Relaxed crystal structures

Y3CuO5 (P63/mmc), relaxed in r2SCAN:
{"group": "P6_3/mmc", "cell": {"a": 3.747, "c": 21.66}, "sites": [["Y", "2a", 0, 0, 0], ["Y", "4f", "1/3", "2/3", 0.1446], ["Cu", "2b", 0, 0, 0.25], ["O", "2c", "1/3", "2/3", 0.25], ["O", "4e", 0, 0, 0.1388], ["O", "4f", "1/3", "2/3", 0.0434]]}

Y3CuO5 (P21/m), relaxed in r2SCAN:
{"group": "P2_1/m", "cell": {"a": 6.336, "b": 7.452, "c": 11.701, "beta": 98.42}, "sites": [["Y", "2a", 0, 0, 0], ["Y", "2e", 0.4724, 0.25, 0.9843], ["Y", "4f", 0.7769, 0.5173, 0.2633], ["Y", "2e", 0.2375, 0.25, 0.2557], ["Y", "2e", 0.2795, 0.75, 0.2937], ["Cu", "2d", 0.5, 0, 0.5], ["Cu", "2e", -0.0068, 0.25, 0.4821], ["O", "2e", 0.5649, 0.75, 0.2019], ["O", "4f", 0.0965, 0.54, 0.1921], ["O", "4f", 0.6908, 0.4537, 0.0753], ["O", "2e", 0.1811, 0.25, 0.0612], ["O", "4f", 0.4699, 0.4654, 0.3456], ["O", "2e", 0.9322, 0.25, 0.326], ["O", "2e", 0.951, 0.75, 0.3642]]}

Y3CuO5 (C2/m), relaxed in r2SCAN:
{"group": "C2/m", "cell": {"a": 24.044, "b": 3.691, "c": 6.338, "beta": 95.76}, "sites": [["Cu", "4i", 0.312, 0.5, 0.9135], ["Y", "4i", 0.4498, 0, 0.7957], ["Y", "4i", 0.5717, 0.5, 0.6694], ["Y", "4i", 0.6946, 0, 0.6015], ["O", "4i", 0.4734, 0.5, 0.6676], ["O", "4i", 0.606, 0, 0.5012], ["O", "4i", 0.5484, 0, 0.8648], ["O", "4i", 0.7099, 0.5, 0.373], ["O", "4i", 0.6691, 0.5, 0.7998]]}

Y3CuO5 (P1), relaxed in r2SCAN:
{"group": "P1", "cell": {"a": 6.528, "b": 6.57, "c": 6.543, "alpha": 97.23, "beta": 100.43, "gamma": 100.03}, "sites": [["Y", "1a", 0.571, 0.286, 0.143], ["Y", "1a", 0.164, 0.5427, 0.2879], ["Y", "1a", 0.3225, 0.1312, 0.5499], ["Y", "1a", 0.4173, 0.6495, 0.8396], ["Y", "1a", 0.8793, 0.3551, 0.6627], ["Y", "1a", 0.6853, 0.8341, 0.3752], ["Cu", "1a", 0.9489, 0.0651, 0.1013], ["Cu", "1a", 0.0175, 0.8346, 0.8024], ["O", "1a", 0.2236, 0.1991, 0.2051], ["O", "1a", 0.073, 0.6198, 0.94], ["O", "1a", 0.9834, 0.0236, 0.625], ["O", "1a", 0.6638, 0.9498, 0.0453], ["O", "1a", 0.8393, 0.5331, 0.371], ["O", "1a", 0.397, 0.8004, 0.5348], ["O", "1a", 0.5763, 0.36, 0.8139], ["O", "1a", 0.1972, 0.4171, 0.5898], ["O", "1a", 0.6173, 0.1525, 0.4314], ["O", "1a", 0.4556, 0.5805, 0.1612]]}

Y3CuO5 (R-3), relaxed in r2SCAN:
{"group": "R-3", "cell": {"a": 6.517, "c": 25.542}, "sites": [["Y", "18f", 0.3389, 0.0416, 0.0544], ["O", "18f", 0.6332, 0.9535, 0.034], ["Cu", "6c", 0, 0, 0.1665], ["O", "6c", 0, 0, 0.0967], ["O", "6c", 0, 0, 0.2368]]}

Y3CuO5 (Pbam), relaxed in r2SCAN:
{"group": "Pbam", "cell": {"a": 10.885, "b": 13.879, "c": 3.453}, "sites": [["Y", "2a", 0, 0, 0], ["Y", "2d", 0, 0.5, 0.5], ["Y", "4g", -0.0184, 0.2757, 0], ["Y", "4h", 0.2325, 0.1198, 0.5], ["Cu", "4h", 0.2442, 0.3879, 0.5], ["O", "4h", 0.3725, 0.4758, 0.5], ["O", "4g", 0.3819, 0.0714, 0], ["O", "4h", 0.0811, 0.3487, 0.5], ["O", "4g", 0.1052, 0.1452, 0], ["O", "4h", 0.3526, 0.2476, 0.5]]}

Y3CuO5 (P21/m), relaxed in r2SCAN:
{"group": "P2_1/m", "cell": {"a": 50.72, "b": 3.549, "c": 5.931, "beta": 91.82}, "sites": [["Y", "2e", 0.0286, 0.25, 0.0901], ["Y", "2e", 0.086, 0.75, 0.2642], ["Y", "2e", 0.1431, 0.25, 0.4483], ["Y", "2e", 0.201, 0.75, 0.6116], ["Y", "2e", 0.2567, 0.25, 0.774], ["Y", "2e", 0.319, 0.75, 0.7432], ["Y", "2e", 0.3845, 0.25, 0.7482], ["Y", "2e", 0.4481, 0.75, 0.75], ["Y", "2e", 0.5119, 0.25, 0.7497], ["Y", "2e", 0.2996, 0.25, 0.2405], ["Y", "2e", 0.3609, 0.75, 0.2487], ["Y", "2e", 0.4246, 0.25, 0.2491], ["Cu", "2e", 0.0288, 0.75, 0.5897], ["Cu", "2e", 0.0857, 0.25, 0.7648], ["Cu", "2e", 0.1439, 0.75, 0.9471], ["Cu", "2e", 0.1988, 0.25, 0.1114], ["O", "2e", 0.0415, 0.75, 0.3091], ["O", "2e", 0.0159, 0.75, 0.8697], ["O", "2e", 0.0986, 0.25, 0.485], ["O", "2e", 0.0731, 0.25, 0.0456], ["O", "2e", 0.1563, 0.75, 0.6656], ["O", "2e", 0.1306, 0.75, 0.2263], ["O", "2e", 0.213, 0.25, 0.8372], ["O", "2e", 0.1875, 0.25, 0.3957], ["O", "2e", 0.2823, 0.75, 1.004], ["O", "2e", 0.2451, 0.75, 0.5845], ["O", "2e", 0.2964, 0.25, 0.6195], ["O", "2e", 0.3617, 0.75, 0.6543], ["O", "2e", 0.4254, 0.25, 0.6444], ["O", "2e", 0.4892, 0.75, 0.6463], ["O", "2e", 0.3211, 0.75, 0.3593], ["O", "2e", 0.3833, 0.25, 0.3534], ["O", "2e", 0.4472, 0.75, 0.3553], ["O", "2e", 0.3386, 0.25, 1.0074], ["O", "2e", 0.4048, 0.75, 1.001], ["O", "2e", 0.468, 0.25, 1.0005]]}

Y3CuO5 (C2/m), relaxed in r2SCAN:
{"group": "C2/m", "cell": {"a": 92.769, "b": 3.634, "c": 6.241, "beta": 92.15}, "sites": [["Y", "4i", 0.0158, 0, 0.3393], ["Y", "4i", 0.0159, 0.5, 0.8399], ["Y", "4i", 0.0479, 0, 0.6887], ["Y", "4i", 0.0479, 0.5, 0.1942], ["Y", "4i", 0.0803, 0, 0.3681], ["Y", "4i", 0.079, 0.5, 0.8731], ["Y", "4i", 0.1105, 0, 0.7358], ["Y", "4i", 0.1132, 0.5, 0.2065], ["Y", "4i", 0.1456, 0, 0.1514], ["Y", "4i", 0.1751, 0.5, 0.9464], ["Y", "4i", 0.2053, 0, 0.7746], ["Y", "4i", 0.235, 0.5, 0.5882], ["Cu", "4i", 0.144, 0.5, 0.6385], ["Cu", "4i", 0.1759, 0, 0.4472], ["Cu", "4i", 0.205, 0.5, 0.273], ["Cu", "4i", 0.2352, 0, 0.0889], ["O", "2a", 0, 0, 0], ["O", "2d", 0, 0.5, 0.5], ["O", "4i", 0.0226, 0.5, 0.1777], ["O", "4i", 0.0227, 0, 0.6785], ["O", "4i", 0.0414, 0.5, 0.8535], ["O", "4i", 0.0409, 0, 0.3526], ["O", "4i", 0.064, 0, 0.0366], ["O", "4i", 0.0636, 0.5, 0.5269], ["O", "4i", 0.0871, 0.5, 0.2095], ["O", "4i", 0.0856, 0, 0.7087], ["O", "4i", 0.1038, 0.5, 0.8726], ["O", "4i", 0.1067, 0, 0.3957], ["O", "4i", 0.1237, 0, 0.0381], ["O", "4i", 0.138, 0.5, 0.3563], ["O", "4i", 0.1507, 0.5, 0.9198], ["O", "4i", 0.1705, 0, 0.1637], ["O", "4i", 0.1807, 0, 0.733], ["O", "4i", 0.1998, 0.5, -0.0128], ["O", "4i", 0.2105, 0.5, 0.5578], ["O", "4i", 0.2298, 0, 0.804], ["O", "4i", 0.2404, 0, 0.3744]]}

Y3CuO5 (P31m), relaxed in r2SCAN:
{"group": "P31m", "cell": {"a": 6.304, "c": 11.97}, "sites": [["Y", "3c", 0.3322, 0, 0], ["O", "1a", 0, 0, 0.0377], ["O", "2b", "1/3", "2/3", 0.9767], ["O", "3c", 0.3556, 0, 0.1853], ["O", "3c", 0.3134, 0, 0.8148], ["Y", "1a", 0, 0, 0.2534], ["Y", "2b", "1/3", "2/3", 0.2789], ["Y", "1a", 0, 0, 0.7165], ["Y", "2b", "1/3", "2/3", 0.7405], ["O", "3c", 0.6808, 0, 0.3501], ["O", "3c", 0.6532, 0, 0.651], ["Cu", "3c", 0.6666, 0, 0.5007]]}

Y3CuO5 (P21/m), relaxed in r2SCAN:
{"group": "P2_1/m", "cell": {"a": 5.977, "b": 3.6, "c": 47.86, "beta": 90.08}, "sites": [["Y", "2e", 0.2493, 0.25, 0.0115], ["Y", "2e", 0.7454, 0.25, 0.0548], ["Y", "2e", 0.2441, 0.75, 0.0778], ["Y", "2e", 0.741, 0.75, 0.1213], ["Y", "2e", 0.2407, 0.25, 0.1438], ["Y", "2e", 0.7387, 0.25, 0.1879], ["Y", "2e", 0.2408, 0.75, 0.2094], ["Y", "2e", 0.751, 0.75, 0.2564], ["Y", "2e", 0.2534, 0.25, 0.2731], ["Y", "2e", 0.7501, 0.75, 0.3813], ["Y", "2e", 0.2469, 0.25, 0.3816], ["Y", "2e", 0.2502, 0.25, 0.5001], ["Cu", "2e", 0.8699, 0.25, 0.3205], ["Cu", "2e", 0.4607, 0.75, 0.3242], ["Cu", "2e", 0.5858, 0.25, 0.4406], ["Cu", "2e", 0.0842, 0.75, 0.4408], ["O", "2e", 0.854, 0.25, 0.0112], ["O", "2e", 0.4971, 0.75, 0.0332], ["O", "2e", 0.1406, 0.25, 0.0552], ["O", "2e", 0.848, 0.75, 0.0775], ["O", "2e", 0.4914, 0.25, 0.0997], ["O", "2e", 0.135, 0.75, 0.1214], ["O", "2e", 0.8447, 0.25, 0.144], ["O", "2e", 0.4853, 0.75, 0.1655], ["O", "2e", 0.1334, 0.25, 0.1877], ["O", "2e", 0.8337, 0.75, 0.2103], ["O", "2e", 0.4892, 0.25, 0.2334], ["O", "2e", 0.1212, 0.75, 0.2517], ["O", "2e", 0.874, 0.25, 0.282], ["O", "2e", 0.463, 0.75, 0.2871], ["O", "2e", 0.9113, 0.25, 0.3586], ["O", "2e", 0.411, 0.75, 0.3612], ["O", "2e", 0.5874, 0.25, 0.4028], ["O", "2e", 0.0836, 0.75, 0.4031], ["O", "2e", 0.5859, 0.25, 0.4784], ["O", "2e", 0.087, 0.75, 0.4786]]}

Y3CuO5 (P21/m), relaxed in r2SCAN:
{"group": "P2_1/m", "cell": {"a": 5.943, "b": 3.647, "c": 12.305, "beta": 107.2}, "sites": [["Y", "2e", 0.276, 0.25, 0.0399], ["Y", "2e", 0.9091, 0.25, 0.2326], ["Y", "2e", 0.4578, 0.75, 0.3017], ["Cu", "2e", 0.167, 0.75, 0.4837], ["O", "2e", 0.2734, 0.25, 0.2143], ["O", "2e", 0.5948, 0.75, 0.1404], ["O", "2e", 0.8765, 0.25, 0.0455], ["O", "2e", 0.0894, 0.75, 0.3291], ["O", "2e", 0.7018, 0.25, 0.3643]]}

Y3CuO5 (P21/m), no spin, relaxed in r2SCAN:
{"group": "P2_1/m", "cell": {"a": 5.949, "b": 3.619, "c": 23.814, "beta": 94.28}, "sites": [["Y", "2e", 0.2572, 0.25, 0.0218], ["Y", "2e", 0.7834, 0.25, 0.1115], ["Y", "2e", 0.2979, 0.75, 0.1542], ["Y", "2e", 0.8369, 0.75, 0.2486], ["Y", "2e", 0.3516, 0.25, 0.2832], ["Y", "2e", 0.2432, 0.75, 0.49], ["Cu", "2e", 0.9838, 0.25, 0.3758], ["Cu", "2e", 0.6066, 0.75, 0.3875], ["O", "2e", 0.8625, 0.25, 0.023], ["O", "2e", 0.5172, 0.75, 0.0658], ["O", "2e", 0.1793, 0.25, 0.1108], ["O", "2e", 0.8933, 0.75, 0.156], ["O", "2e", 0.5632, 0.25, 0.2028], ["O", "2e", 0.2073, 0.75, 0.2398], ["O", "2e", 0.9736, 0.25, 0.2988], ["O", "2e", 0.5685, 0.75, 0.3123], ["O", "2e", 0.0468, 0.25, 0.4521], ["O", "2e", 0.5968, 0.75, 0.463]]}

Y3CuO5 (P-1), relaxed in r2SCAN:
{"group": "P-1", "cell": {"a": 10.224, "b": 7.438, "c": 8.479, "alpha": 78.19, "beta": 116.84, "gamma": 79.92}, "sites": [["Y", "2i", 0.3941, 0.8445, 0.1551], ["Y", "2i", 0.4021, 0.3809, 0.1149], ["Y", "2i", 0.8568, 0.1982, 0.297], ["Y", "2i", 0.8604, 0.7079, 0.3271], ["Y", "2i", 0.3089, 0.0821, 0.4423], ["Y", "2i", 0.3034, 0.5395, 0.4461], ["Cu", "2i", 0.0354, 0.9274, 0.1699], ["Cu", "2i", 0.0138, 0.4631, 0.1589], ["O", "2i", 0.2496, 0.8566, 0.2953], ["O", "2i", 0.2182, 0.3811, 0.2466], ["O", "2i", 0.8346, -0.0176, 0.1211], ["O", "2i", 0.8234, 0.5238, 0.1333], ["O", "2i", 0.4572, 0.0811, 0.2973], ["O", "2i", 0.4585, 0.5321, 0.3145], ["O", "2i", 0.8821, 0.9276, 0.4999], ["O", "2i", 0.8869, 0.3825, 0.4914], ["O", "2i", 0.3482, 0.2519, 0.6534], ["O", "2i", 0.3974, 0.6993, 0.9343]]}

Y3CuO5 (P21/m), relaxed in r2SCAN:
{"group": "P2_1/m", "cell": {"a": 6.099, "b": 11.314, "c": 8.479, "beta": 110.29}, "sites": [["Y", "2e", 0.1132, 0.25, 0.4017], ["Y", "2e", 0.1169, 0.25, 0.9057], ["Y", "4f", 0.2107, 0.5653, 0.4265], ["Y", "4f", 0.2119, 0.5646, 0.9289], ["Cu", "4f", 0.4199, 0.1275, 0.2312], ["O", "2e", 0.9561, 0.25, 0.1141], ["O", "2e", 0.98, 0.25, 0.6197], ["O", "4f", 0.0873, 0.5728, 0.6465], ["O", "4f", 0.087, 0.5771, 0.1471], ["O", "4f", 0.4093, 0.1146, 0.4446], ["O", "4f", 0.4107, 0.1142, 0.0129]]}

Y3CuO5 (P21/m), relaxed in r2SCAN+rVV10:
{"group": "P2_1/m", "cell": {"a": 6.08, "b": 11.276, "c": 8.465, "beta": 110.32}, "sites": [["Y", "2e", 0.1127, 0.25, 0.4018], ["Y", "2e", 0.1167, 0.25, 0.9053], ["Y", "4f", 0.2111, 0.5653, 0.4265], ["Y", "4f", 0.2121, 0.5647, 0.929], ["Cu", "4f", 0.4201, 0.1279, 0.2313], ["O", "2e", 0.9568, 0.25, 0.1142], ["O", "2e", 0.9798, 0.25, 0.6197], ["O", "4f", 0.0884, 0.5727, 0.6468], ["O", "4f", 0.0878, 0.5769, 0.1473], ["O", "4f", 0.4091, 0.1149, 0.4448], ["O", "4f", 0.4105, 0.1144, 0.0126]]}
